Relaxed crystal structures

RbNbO3 (R-3), relaxed in r2SCAN:
{"group": "R-3", "cell": {"a": 5.497, "c": 18.668}, "sites": [["Rb", "6c", 0, 0, 0.3651], ["Nb", "6c", 0, 0, 0.1566], ["O", "18f", 0.3277, 0.1071, 0.2298]]}

RbNbO3 (P63mc), relaxed in r2SCAN:
{"group": "P6_3mc", "cell": {"a": 5.986, "c": 9.751}, "sites": [["Rb", "2a", 0, 0, 0], ["Rb", "2b", "1/3", "2/3", 0.2565], ["Nb", "2b", "1/3", "2/3", 0.6219], ["Nb", "2b", "1/3", "2/3", 0.907], ["O", "6c", 0.4969, 0.5031, -0.0042], ["O", "6c", 0.8085, 0.1915, 0.2453]]}

RbNbO3 (P-31c), relaxed in r2SCAN:
{"group": "P-31c", "cell": {"a": 5.475, "c": 12.585}, "sites": [["Rb", "4f", "2/3", "1/3", 0.5504], ["Nb", "2a", 0, 0, 0.25], ["Nb", "2d", "2/3", "1/3", 0.25], ["O", "12i", 0.334, 0.1125, 0.3439]]}

RbNbO3 (R-3c), relaxed in r2SCAN:
{"group": "R-3c", "cell": {"a": 5.496, "c": 37.339}, "sites": [["Rb", "12c", 0, 0, 0.0675], ["Nb", "12c", 0, 0, 0.1717], ["O", "36f", 0.3276, 0.1067, 0.1351]]}
